Relaxed structures: amorphous Zn68W20Ge12 oxide

A learned potential made each cell by melting and quenching, and DFT then relaxed it at 0 K.

A cell of the glass, with its volume free (Ge5O61W8Zn27), relaxed in r2SCAN+rVV10:
101
Lattice="10.8082 0 0 0 10.8082 0 0 0 10.8082" pbc="T T T"
O 9.165 4.777 0.257
O 6.084 9.578 0.274
Zn 5.163 0.498 0.37
O 6.446 3.465 0.495
O 8.942 9.815 0.615
Zn 2.696 9.313 0.671
W 10.229 0.241 0.783
O 9.156 1.708 0.808
Zn 2.689 5.804 0.799
O 0.734 8.924 1.023
O 3.859 7.621 1.083
W 5.657 7.997 1.12
O 6.81 6.644 1.181
Zn 2.334 2.087 1.339
O 1.954 3.945 1.542
Zn 8.713 6.604 1.52
O 0.983 0.71 1.766
O 5.561 1.46 1.999
O 3.78 10.314 2.005
Ge 6.088 3.237 2.216
O 10.328 5.828 2.414
O 4.813 4.296 2.623
O 10.506 3.09 2.739
O 2.057 6.183 2.662
W 0.734 4.53 2.826
Zn 0.449 7.628 2.767
O 5.83 8.576 2.776
Zn 8.986 1.973 2.978
O 9.239 8.019 2.962
O 9.567 0.038 3.074
O 3.024 1.962 3.284
O 7.455 3.054 3.306
W 4.328 0.792 3.416
Zn 3.831 5.623 3.545
Zn 3.187 8.778 3.486
Zn 0.769 0.02 3.585
O 1.308 8.994 3.821
Ge 8.883 9.375 3.979
O 4.056 7.378 4.367
O 5.559 1.456 4.497
O 1.084 4.471 4.57
O 3.736 10.363 4.654
O 7.358 9.649 4.825
Zn 5.786 8.383 4.879
O 6.728 6.525 5.131
O 1.051 1.073 5.188
O 9.2 2.023 5.219
Zn 7.154 2.222 5.24
O 3.836 4.978 5.493
O 9.842 9.364 5.493
Zn 0.814 8.587 5.74
O 8.893 4.997 5.915
O 6.31 3.817 6.091
Zn 0.07 5.201 6.101
Zn 3.354 6.948 6.131
O 3.793 2.266 6.171
Zn 2.93 0.431 6.304
W 10.596 1.73 6.293
O 1.217 6.749 6.331
W 7.251 5.456 6.399
Zn 8.312 10.188 6.628
O 5.039 8.346 6.714
W 4.338 3.823 6.776
O 7.167 1.027 6.866
O 2.071 9.539 6.872
O 0.181 3.355 7.031
O 9.997 0.5 7.421
O 5.439 5.364 7.728
O 1.775 1.235 7.845
O 7.682 6.567 7.783
O 4.557 0.154 7.981
O 3.023 4.232 7.962
Zn 6.371 8.174 8.009
Zn 3.671 9.041 7.999
Ge 5.967 1.189 8.096
O 3.243 7.004 8.184
Zn 1.323 6.725 8.309
O 7.978 9.199 8.298
O 5.295 2.809 8.376
Zn 1.662 3.023 8.434
O 10.268 5.684 8.39
Zn 0.913 10.188 8.372
Zn 9.113 7.564 8.625
O 0.146 8.4 8.829
O 8.667 3.216 8.853
Ge 4.561 6.199 9.053
Zn 3.096 0.767 9.227
W 9.903 4.315 9.557
O 2.711 9.722 9.643
O 6.693 0.911 9.731
O 5.549 7.495 9.694
O 0.107 0.315 9.99
O 0.578 3.387 9.959
Zn 7.687 9.986 9.996
Zn 4.783 3.381 10.245
O 4.045 5.143 10.344
Zn 7.774 2.441 10.416
O 1.298 6.486 10.376
Ge 0.19 7.838 10.547
O 9.322 7.377 10.626
O 3.673 1.798 10.734

A cell of the glass, with its volume free (Ge4O59W8Zn27), relaxed in r2SCAN+rVV10:
98
Lattice="10.9762 0 0 0 10.9762 0 0 0 10.9762" pbc="T T T"
O 1.506 1.049 0.022
O 2.895 6.053 0.194
O 0.329 7.185 0.414
O 2.32 9.104 0.408
Ge 1.249 5.679 0.674
O 8.25 3.472 0.83
O 8.161 8.384 0.763
O 4.967 9.856 0.947
Zn 6.97 1.925 1.015
O 6.121 6.905 1.187
O 10.216 10.314 1.236
Zn 0.565 8.849 1.375
Zn 4.325 6.307 1.451
Zn 0.587 0.688 1.682
W 3.489 9.449 1.82
O 5.533 3.045 1.936
O 9.164 6.271 2.034
O 7.231 0.507 2.187
W 7.596 7.092 2.334
O 2.457 10.867 2.347
O 1.128 5.397 2.447
O 3.279 7.733 2.469
Zn 8.678 10.293 2.572
O 2.72 2.992 2.947
Zn 0.806 3.609 3.131
O 4.079 5.221 3.062
O 0.29 1.78 3.18
Zn 10.761 6.577 3.236
W 4.473 3.393 3.297
O 0.231 8.503 3.283
Zn 5.869 0.287 3.417
O 7.855 8.553 3.377
O 4.57 9.694 3.532
O 6.931 6.003 3.589
Zn 2.353 1.156 3.894
Zn 2.757 6.324 3.99
O 4.496 1.552 4.076
O 8.999 10.62 4.532
Zn 10.489 0.795 4.667
O 10.967 4.29 4.83
O 9.433 6.613 4.783
O 1.226 10.578 4.762
O 5.335 3.8 4.896
Ge 1.111 8.736 4.852
O 1.158 6.794 5.007
Zn 9.214 8.663 5.034
Zn 6.91 4.931 5.115
O 2.911 8.506 5.063
O 6.015 10.583 5.311
W 4.474 9.511 5.469
O 2.351 2.029 5.726
O 8.524 4.2 5.945
O 3.209 5.253 5.92
W 9.899 5.322 5.959
Zn 4.273 1.647 6.1
Zn 7.77 10.728 6.068
O 10.924 8.821 6.201
Zn 0.986 3.153 6.349
O 3.56 10.735 6.395
Zn 1.551 0.368 6.52
O 10.714 1.562 6.467
O 5.119 8.293 6.587
O 8.118 8.874 6.647
O 6.139 5.524 6.799
Zn 1.834 6.382 6.858
W 4.566 4.708 7.038
O 0.402 4.865 7.237
O 4.718 2.953 7.399
O 9.345 6.43 7.422
O 7.691 0.979 7.524
Zn 9.293 1.938 7.634
Ge 8.498 7.887 8.018
Zn 0.419 8.732 8.089
O 1.787 7.477 8.37
Zn 5.439 9.041 8.396
O 1.384 10.601 8.361
O 5.259 10.947 8.434
O 4.035 5.464 8.539
O 1.175 2.596 8.601
O 9.202 3.423 8.819
O 7.033 7.67 8.91
Ge 6.731 0.671 9.001
Zn 0.048 4.355 9.065
O 9.725 8.594 9.159
W 0.82 1.035 9.378
O 10.041 0.785 9.546
Zn 5.646 6.355 9.474
O 6.355 4.651 9.838
Zn 2.84 7.657 9.93
O 4.742 8.004 9.891
O 6.978 2.091 10.015
O 7.378 10.341 10.006
W 8.01 4.039 10.139
O 8.841 5.612 10.175
Zn 9.159 10.089 10.569
O 0.518 4.35 10.848
Zn 9.47 7.254 10.844
Zn 6.381 8.824 10.916

A cell of the glass, with its volume free (Ge5O61W8Zn27), relaxed in r2SCAN+rVV10:
101
Lattice="10.8055 0 0 0 10.8055 0 0 0 10.8055" pbc="T T T"
Zn 3.102 3.213 0.05
O 10.566 8.867 0.263
Zn 3.906 6.069 0.602
Zn 1.544 7.985 0.58
O 8.526 10.586 0.835
Ge 7.93 1.419 0.922
O 7.131 7.314 1.089
Zn 0.823 5.172 1.208
O 3.304 0.207 1.263
Zn 0.308 2.038 1.252
O 9.175 2.516 1.482
O 1.921 3.113 1.567
O 4.095 4.467 1.638
Ge 9.934 9.845 1.589
O 6.318 1.506 1.708
Ge 5.472 3.174 1.747
Zn 8.598 4.497 1.932
O 4.38 7.331 2.022
O 0.283 0.265 2.133
O 10.047 5.685 2.182
Zn 4.922 0.165 2.35
O 6.687 4.285 2.386
W 6.114 7.757 2.387
O 1.512 8.37 2.474
O 6.259 9.536 2.716
O 2.006 5.508 2.825
Zn 1.973 10.385 2.817
O 9.352 8.876 2.948
O 4.328 2.478 3.013
Zn 10.531 7.307 3.019
W 2.88 3.936 3.223
Zn 2.705 7.216 3.483
O 8.012 0.93 3.596
O 6.751 6.82 3.798
Zn 8.008 9.864 3.931
O 3.628 10.735 3.853
Zn 6.028 4.91 4.209
O 1.796 2.987 4.263
O 4.044 4.71 4.372
O 9.593 3.049 4.681
Zn 4.352 1.536 4.776
O 0.61 7.01 4.771
O 6.782 3.2 4.877
W 8.191 2.025 5.026
O 3.715 7.642 5.003
Zn 3.071 9.403 5.161
O 1.249 10.15 5.154
O 5.987 0.623 5.441
O 7.226 9.153 5.53
O 9.429 0.396 5.578
Zn 0.491 3.007 5.698
Zn 7.16 7.209 5.754
O 6.095 5.624 6.127
Zn 4.276 6.377 6.303
O 8.956 6.51 6.324
O 3.562 2.188 6.433
O 0.367 4.833 6.384
W 0.035 6.583 6.385
W 10.783 10.38 6.471
O 10.296 8.651 6.559
W 5.96 10.063 6.645
O 4.107 10.024 6.771
O 0.839 1.52 6.858
O 7.939 2.071 6.855
Zn 6.808 3.898 6.871
O 3.216 5.026 7.204
Zn 2.781 0.686 7.37
O 5.942 8.247 7.375
O 1.314 7.111 7.602
Ge 3.722 3.437 7.656
O 1.484 10.088 7.794
O 6.558 0.059 8.105
Zn 8.344 6.528 8.143
Zn 2.595 8.615 8.147
O 5.398 3.24 8.184
O 9.861 10.706 8.218
O 3.91 7.286 8.337
O 7.801 4.622 8.37
Zn 8.481 1.166 8.469
O 9.816 2.813 8.641
Zn 0.849 2.139 8.71
Zn 2.35 5.857 8.774
O 10.129 5.869 8.839
O 2.512 3.309 9.006
O 3.792 0.768 9.199
W 5.616 7.672 9.227
O 7.423 7.624 9.282
Zn 5.606 1.499 9.396
W 9.474 4.347 9.562
Zn 0.184 9.998 9.563
Zn 6.354 4.329 9.778
O 7.467 1.746 10.034
O 5.326 6.005 10.063
O 2.304 9.212 10.079
O 1.161 0.965 10.278
O 5.182 8.951 10.306
Ge 2.76 0.074 10.441
O 0.037 3.979 10.697
O 2.086 6.18 10.705
O 5.108 3.003 10.77
O 8.14 4.6 10.795
